Relaxed structures from a DFT study of Ir(CO)3 adsorbed on Ir(111)

They can include metastable forms and reference structures, such as a clean host or a free molecule. Learned potentials proposed many of the starting structures, and made any amorphous part.

A slab (C3Ir97O3), relaxed in rev-vdW-DF2 with the first 64 atoms held:
103
Lattice="10.9144 0 0 -5.4572 9.4522 0 0 0 30" pbc="T T F"
Ir 1.364 0.788 6
Ir 4.093 0.788 6
Ir 6.822 0.788 6
Ir 9.55 0.788 6
Ir 0 3.151 6
Ir 2.729 3.151 6
Ir 5.457 3.151 6
Ir 8.186 3.151 6
Ir -1.364 5.514 6
Ir 1.364 5.514 6
Ir 4.093 5.514 6
Ir 6.822 5.514 6
Ir -2.729 7.877 6
Ir 0 7.877 6
Ir 2.729 7.877 6
Ir 5.457 7.877 6
Ir 0 0 8.228
Ir 2.729 0 8.228
Ir 5.457 0 8.228
Ir 8.186 0 8.228
Ir -1.364 2.363 8.228
Ir 1.364 2.363 8.228
Ir 4.093 2.363 8.228
Ir 6.822 2.363 8.228
Ir -2.729 4.726 8.228
Ir 0 4.726 8.228
Ir 2.729 4.726 8.228
Ir 5.457 4.726 8.228
Ir -4.093 7.089 8.228
Ir -1.364 7.089 8.228
Ir 1.364 7.089 8.228
Ir 4.093 7.089 8.228
Ir 0 1.575 10.456
Ir 2.729 1.575 10.456
Ir 5.457 1.575 10.456
Ir 8.186 1.575 10.456
Ir -1.364 3.938 10.456
Ir 1.364 3.938 10.456
Ir 4.093 3.938 10.456
Ir 6.822 3.938 10.456
Ir -2.729 6.301 10.456
Ir 0 6.301 10.456
Ir 2.729 6.301 10.456
Ir 5.457 6.301 10.456
Ir -4.093 8.665 10.456
Ir -1.364 8.665 10.456
Ir 1.364 8.665 10.456
Ir 4.093 8.665 10.456
Ir 1.364 0.788 12.684
Ir 4.093 0.788 12.684
Ir 6.822 0.788 12.684
Ir 9.55 0.788 12.684
Ir 0 3.151 12.684
Ir 2.729 3.151 12.684
Ir 5.457 3.151 12.684
Ir 8.186 3.151 12.684
Ir -1.364 5.514 12.684
Ir 1.364 5.514 12.684
Ir 4.093 5.514 12.684
Ir 6.822 5.514 12.684
Ir -2.729 7.877 12.684
Ir 0 7.877 12.684
Ir 2.729 7.877 12.684
Ir 5.457 7.877 12.684
Ir 0.011 0.005 14.896
Ir 2.731 0.019 14.917
Ir 5.453 0.002 14.894
Ir -1.352 2.362 14.896
Ir 1.38 2.368 14.938
Ir 4.079 2.36 14.918
Ir 6.816 2.355 14.898
Ir -2.725 4.722 14.893
Ir 0.018 4.71 14.918
Ir 2.726 4.706 14.919
Ir 5.448 4.713 14.902
Ir -4.091 7.09 14.89
Ir -1.364 7.086 14.901
Ir 1.369 7.078 14.894
Ir 4.089 7.078 14.898
Ir 2.73 9.448 14.893
Ir -0.031 1.545 17.076
Ir 5.498 1.551 17.084
Ir 8.195 1.562 17.077
Ir -1.393 3.927 17.073
Ir 6.835 3.933 17.073
Ir 4.151 3.955 17.087
Ir -2.727 6.293 17.074
Ir -0.003 6.318 17.071
Ir 2.738 6.327 17.081
Ir 5.47 6.29 17.075
Ir -4.104 8.633 17.068
Ir -1.34 8.632 17.072
Ir 1.377 8.657 17.079
Ir 4.1 8.654 17.079
Ir 2.742 1.495 17.253
Ir 1.307 3.967 17.255
C 2.757 1.306 19.269
Ir 3.02 3.309 19.305
C 1.152 4.077 19.27
O 2.627 0.486 20.108
O 0.376 4.373 20.109
C 3.797 3.75 20.959
O 4.31 4.043 21.95

A slab (C3Ir97O3), relaxed in rev-vdW-DF2 with the first 64 atoms held:
103
Lattice="10.9144 0 0 -5.4572 9.4522 0 0 0 30" pbc="T T F"
Ir 1.364 0.788 6
Ir 4.093 0.788 6
Ir 6.822 0.788 6
Ir 9.55 0.788 6
Ir 0 3.151 6
Ir 2.729 3.151 6
Ir 5.457 3.151 6
Ir 8.186 3.151 6
Ir -1.364 5.514 6
Ir 1.364 5.514 6
Ir 4.093 5.514 6
Ir 6.822 5.514 6
Ir -2.729 7.877 6
Ir 0 7.877 6
Ir 2.729 7.877 6
Ir 5.457 7.877 6
Ir 0 0 8.228
Ir 2.729 0 8.228
Ir 5.457 0 8.228
Ir 8.186 0 8.228
Ir -1.364 2.363 8.228
Ir 1.364 2.363 8.228
Ir 4.093 2.363 8.228
Ir 6.822 2.363 8.228
Ir -2.729 4.726 8.228
Ir 0 4.726 8.228
Ir 2.729 4.726 8.228
Ir 5.457 4.726 8.228
Ir -4.093 7.089 8.228
Ir -1.364 7.089 8.228
Ir 1.364 7.089 8.228
Ir 4.093 7.089 8.228
Ir 0 1.575 10.456
Ir 2.729 1.575 10.456
Ir 5.457 1.575 10.456
Ir 8.186 1.575 10.456
Ir -1.364 3.938 10.456
Ir 1.364 3.938 10.456
Ir 4.093 3.938 10.456
Ir 6.822 3.938 10.456
Ir -2.729 6.301 10.456
Ir 0 6.301 10.456
Ir 2.729 6.301 10.456
Ir 5.457 6.301 10.456
Ir -4.093 8.665 10.456
Ir -1.364 8.665 10.456
Ir 1.364 8.665 10.456
Ir 4.093 8.665 10.456
Ir 1.364 0.788 12.684
Ir 4.093 0.788 12.684
Ir 6.822 0.788 12.684
Ir 9.55 0.788 12.684
Ir 0 3.151 12.684
Ir 2.729 3.151 12.684
Ir 5.457 3.151 12.684
Ir 8.186 3.151 12.684
Ir -1.364 5.514 12.684
Ir 1.364 5.514 12.684
Ir 4.093 5.514 12.684
Ir 6.822 5.514 12.684
Ir -2.729 7.877 12.684
Ir 0 7.877 12.684
Ir 2.729 7.877 12.684
Ir 5.457 7.877 12.684
Ir 5.463 0.002 14.904
Ir 8.187 0.004 14.903
Ir 1.37 2.361 14.895
Ir 4.107 2.365 14.897
Ir 6.83 2.384 14.921
Ir 9.543 2.357 14.882
Ir -0.008 4.723 14.914
Ir 2.736 4.724 14.908
Ir 5.48 4.715 14.919
Ir 8.188 4.721 14.92
Ir -1.366 7.071 14.917
Ir 1.359 7.08 14.904
Ir 4.098 7.082 14.905
Ir 6.814 7.078 14.884
Ir -2.723 9.447 14.894
Ir -5.455 9.45 14.9
Ir 8.206 1.542 17.075
Ir 0.015 1.56 17.078
Ir 2.744 1.566 17.075
Ir 5.46 1.564 17.079
Ir -1.28 3.878 17.102
Ir 1.394 3.925 17.084
Ir 4.098 3.926 17.082
Ir 0.014 6.294 17.105
Ir 2.737 6.297 17.086
Ir 5.449 6.315 17.074
Ir -2.735 6.375 17.1
Ir -4.082 8.668 17.073
Ir -1.347 8.67 17.086
Ir 1.377 8.655 17.082
Ir 4.103 8.657 17.081
Ir 6.828 3.927 17.299
C 6.854 3.933 19.293
Ir -2.246 4.986 19.26
O 6.214 3.557 20.208
C -1.309 3.902 20.495
C -2.719 6.349 20.484
O -0.697 3.258 21.227
O -2.972 7.209 21.207

A slab (C3Ir97O3), relaxed in rev-vdW-DF2 with the first 64 atoms held:
103
Lattice="10.9144 0 0 -5.4572 9.4522 0 0 0 30" pbc="T T F"
Ir 1.364 0.788 6
Ir 4.093 0.788 6
Ir 6.822 0.788 6
Ir 9.55 0.788 6
Ir 0 3.151 6
Ir 2.729 3.151 6
Ir 5.457 3.151 6
Ir 8.186 3.151 6
Ir -1.364 5.514 6
Ir 1.364 5.514 6
Ir 4.093 5.514 6
Ir 6.822 5.514 6
Ir -2.729 7.877 6
Ir 0 7.877 6
Ir 2.729 7.877 6
Ir 5.457 7.877 6
Ir 0 0 8.228
Ir 2.729 0 8.228
Ir 5.457 0 8.228
Ir 8.186 0 8.228
Ir -1.364 2.363 8.228
Ir 1.364 2.363 8.228
Ir 4.093 2.363 8.228
Ir 6.822 2.363 8.228
Ir -2.729 4.726 8.228
Ir 0 4.726 8.228
Ir 2.729 4.726 8.228
Ir 5.457 4.726 8.228
Ir -4.093 7.089 8.228
Ir -1.364 7.089 8.228
Ir 1.364 7.089 8.228
Ir 4.093 7.089 8.228
Ir 0 1.575 10.456
Ir 2.729 1.575 10.456
Ir 5.457 1.575 10.456
Ir 8.186 1.575 10.456
Ir -1.364 3.938 10.456
Ir 1.364 3.938 10.456
Ir 4.093 3.938 10.456
Ir 6.822 3.938 10.456
Ir -2.729 6.301 10.456
Ir 0 6.301 10.456
Ir 2.729 6.301 10.456
Ir 5.457 6.301 10.456
Ir -4.093 8.665 10.456
Ir -1.364 8.665 10.456
Ir 1.364 8.665 10.456
Ir 4.093 8.665 10.456
Ir 1.364 0.788 12.684
Ir 4.093 0.788 12.684
Ir 6.822 0.788 12.684
Ir 9.55 0.788 12.684
Ir 0 3.151 12.684
Ir 2.729 3.151 12.684
Ir 5.457 3.151 12.684
Ir 8.186 3.151 12.684
Ir -1.364 5.514 12.684
Ir 1.364 5.514 12.684
Ir 4.093 5.514 12.684
Ir 6.822 5.514 12.684
Ir -2.729 7.877 12.684
Ir 0 7.877 12.684
Ir 2.729 7.877 12.684
Ir 5.457 7.877 12.684
Ir 0.002 0.001 14.902
Ir 5.466 0.001 14.902
Ir 1.364 2.361 14.902
Ir 4.102 2.362 14.902
Ir 6.835 2.366 14.926
Ir 9.546 2.365 14.925
Ir 0.007 4.723 14.889
Ir 2.732 4.723 14.905
Ir 5.457 4.726 14.892
Ir 8.191 4.712 14.926
Ir -4.087 7.082 14.902
Ir -1.361 7.081 14.902
Ir 1.369 7.086 14.905
Ir 4.097 7.088 14.905
Ir -2.724 9.449 14.898
Ir 2.734 9.447 14.889
Ir 0.036 1.554 17.088
Ir 2.741 1.568 17.084
Ir 5.442 1.556 17.085
Ir 8.196 1.551 17.131
Ir -1.336 3.939 17.131
Ir 1.378 3.934 17.079
Ir 4.103 3.932 17.08
Ir 6.819 3.942 17.139
Ir -2.72 6.324 17.085
Ir 0.014 6.293 17.08
Ir 2.739 6.295 17.084
Ir 5.468 6.296 17.08
Ir -4.081 8.657 17.084
Ir -1.35 8.656 17.084
Ir 1.379 8.656 17.08
Ir 4.103 8.655 17.078
Ir 8.208 3.138 19.277
C 9.62 2.216 20.188
C 6.704 2.372 20.183
C -2.61 4.824 20.183
O -0.47 1.66 20.765
O 5.808 1.933 20.755
O -2.54 5.819 20.754

A slab (C3Ir97O3), relaxed in rev-vdW-DF2 with the first 64 atoms held:
103
Lattice="10.9144 0 0 -5.4572 9.4522 0 0 0 30" pbc="T T F"
Ir 1.364 0.788 6
Ir 4.093 0.788 6
Ir 6.822 0.788 6
Ir 9.55 0.788 6
Ir 0 3.151 6
Ir 2.729 3.151 6
Ir 5.457 3.151 6
Ir 8.186 3.151 6
Ir -1.364 5.514 6
Ir 1.364 5.514 6
Ir 4.093 5.514 6
Ir 6.822 5.514 6
Ir -2.729 7.877 6
Ir 0 7.877 6
Ir 2.729 7.877 6
Ir 5.457 7.877 6
Ir 0 0 8.228
Ir 2.729 0 8.228
Ir 5.457 0 8.228
Ir 8.186 0 8.228
Ir -1.364 2.363 8.228
Ir 1.364 2.363 8.228
Ir 4.093 2.363 8.228
Ir 6.822 2.363 8.228
Ir -2.729 4.726 8.228
Ir 0 4.726 8.228
Ir 2.729 4.726 8.228
Ir 5.457 4.726 8.228
Ir -4.093 7.089 8.228
Ir -1.364 7.089 8.228
Ir 1.364 7.089 8.228
Ir 4.093 7.089 8.228
Ir 0 1.575 10.456
Ir 2.729 1.575 10.456
Ir 5.457 1.575 10.456
Ir 8.186 1.575 10.456
Ir -1.364 3.938 10.456
Ir 1.364 3.938 10.456
Ir 4.093 3.938 10.456
Ir 6.822 3.938 10.456
Ir -2.729 6.301 10.456
Ir 0 6.301 10.456
Ir 2.729 6.301 10.456
Ir 5.457 6.301 10.456
Ir -4.093 8.665 10.456
Ir -1.364 8.665 10.456
Ir 1.364 8.665 10.456
Ir 4.093 8.665 10.456
Ir 1.364 0.788 12.684
Ir 4.093 0.788 12.684
Ir 6.822 0.788 12.684
Ir 9.55 0.788 12.684
Ir 0 3.151 12.684
Ir 2.729 3.151 12.684
Ir 5.457 3.151 12.684
Ir 8.186 3.151 12.684
Ir -1.364 5.514 12.684
Ir 1.364 5.514 12.684
Ir 4.093 5.514 12.684
Ir 6.822 5.514 12.684
Ir -2.729 7.877 12.684
Ir 0 7.877 12.684
Ir 2.729 7.877 12.684
Ir 5.457 7.877 12.684
Ir 1.373 2.362 14.891
Ir 4.113 2.368 14.896
Ir 6.836 2.386 14.919
Ir 9.549 2.355 14.872
Ir -2.717 4.721 14.906
Ir -0.002 4.726 14.912
Ir 2.735 4.726 14.907
Ir 5.486 4.713 14.917
Ir -1.363 7.077 14.908
Ir 1.334 7.063 14.939
Ir 4.093 7.078 14.903
Ir 6.826 7.075 14.892
Ir -2.717 9.448 14.894
Ir 2.725 9.446 14.903
Ir 5.458 9.448 14.89
Ir 0.013 9.451 14.903
Ir 8.218 1.544 17.074
Ir 0.024 1.553 17.07
Ir 2.756 1.566 17.072
Ir 5.475 1.58 17.08
Ir -1.264 3.845 17.086
Ir 1.419 3.906 17.077
Ir 4.124 3.928 17.088
Ir 2.754 6.291 17.085
Ir 5.452 6.313 17.072
Ir -2.764 6.397 17.053
Ir -4.089 8.679 17.065
Ir -1.335 8.691 17.08
Ir 1.38 8.665 17.084
Ir 4.108 8.655 17.075
Ir 0.015 6.277 17.334
Ir 6.88 3.929 17.358
Ir -2.092 5.249 19.158
C 7.196 3.866 19.325
C -0.085 5.972 19.309
O 6.817 3.311 20.293
O 0.588 6.039 20.273
C -2.706 6.338 20.562
O -3.103 7.056 21.371

A slab (C3Ir97O3), relaxed in rev-vdW-DF2 with the first 64 atoms held:
103
Lattice="10.9144 0 0 -5.4572 9.4522 0 0 0 30" pbc="T T F"
Ir 1.364 0.788 6
Ir 4.093 0.788 6
Ir 6.822 0.788 6
Ir 9.55 0.788 6
Ir 0 3.151 6
Ir 2.729 3.151 6
Ir 5.457 3.151 6
Ir 8.186 3.151 6
Ir -1.364 5.514 6
Ir 1.364 5.514 6
Ir 4.093 5.514 6
Ir 6.822 5.514 6
Ir -2.729 7.877 6
Ir 0 7.877 6
Ir 2.729 7.877 6
Ir 5.457 7.877 6
Ir 0 0 8.228
Ir 2.729 0 8.228
Ir 5.457 0 8.228
Ir 8.186 0 8.228
Ir -1.364 2.363 8.228
Ir 1.364 2.363 8.228
Ir 4.093 2.363 8.228
Ir 6.822 2.363 8.228
Ir -2.729 4.726 8.228
Ir 0 4.726 8.228
Ir 2.729 4.726 8.228
Ir 5.457 4.726 8.228
Ir -4.093 7.089 8.228
Ir -1.364 7.089 8.228
Ir 1.364 7.089 8.228
Ir 4.093 7.089 8.228
Ir 0 1.575 10.456
Ir 2.729 1.575 10.456
Ir 5.457 1.575 10.456
Ir 8.186 1.575 10.456
Ir -1.364 3.938 10.456
Ir 1.364 3.938 10.456
Ir 4.093 3.938 10.456
Ir 6.822 3.938 10.456
Ir -2.729 6.301 10.456
Ir 0 6.301 10.456
Ir 2.729 6.301 10.456
Ir 5.457 6.301 10.456
Ir -4.093 8.665 10.456
Ir -1.364 8.665 10.456
Ir 1.364 8.665 10.456
Ir 4.093 8.665 10.456
Ir 1.364 0.788 12.684
Ir 4.093 0.788 12.684
Ir 6.822 0.788 12.684
Ir 9.55 0.788 12.684
Ir 0 3.151 12.684
Ir 2.729 3.151 12.684
Ir 5.457 3.151 12.684
Ir 8.186 3.151 12.684
Ir -1.364 5.514 12.684
Ir 1.364 5.514 12.684
Ir 4.093 5.514 12.684
Ir 6.822 5.514 12.684
Ir -2.729 7.877 12.684
Ir 0 7.877 12.684
Ir 2.729 7.877 12.684
Ir 5.457 7.877 12.684
Ir 2.743 0.001 14.899
Ir 5.464 0.017 14.919
Ir 8.181 0.001 14.896
Ir 1.375 2.36 14.899
Ir 4.111 2.366 14.938
Ir 6.803 2.353 14.944
Ir 9.545 2.356 14.9
Ir 0.004 4.719 14.895
Ir 2.725 4.726 14.879
Ir 5.454 4.709 14.905
Ir 8.18 4.712 14.904
Ir -1.355 7.088 14.892
Ir 1.367 7.088 14.901
Ir 4.099 7.082 14.895
Ir 6.823 7.08 14.899
Ir -5.452 9.447 14.893
Ir 8.24 1.547 17.084
Ir 0.015 1.559 17.078
Ir 2.699 1.554 17.081
Ir -1.338 3.93 17.074
Ir 1.381 3.928 17.075
Ir 4.075 3.936 17.142
Ir 6.876 3.961 17.097
Ir -2.705 6.289 17.076
Ir 0.014 6.285 17.075
Ir 2.746 6.284 17.071
Ir 5.469 6.311 17.078
Ir -1.376 8.623 17.069
Ir 1.411 8.616 17.076
Ir -4.082 8.65 17.081
Ir 4.111 8.654 17.083
Ir 5.476 1.528 17.4
C 5.336 0.913 19.15
Ir 5.513 3.548 19.303
O 5.239 0.389 20.184
C 5.116 5.142 20.169
C 6.819 3.073 20.578
O 4.875 6.124 20.724
O 7.662 2.818 21.321
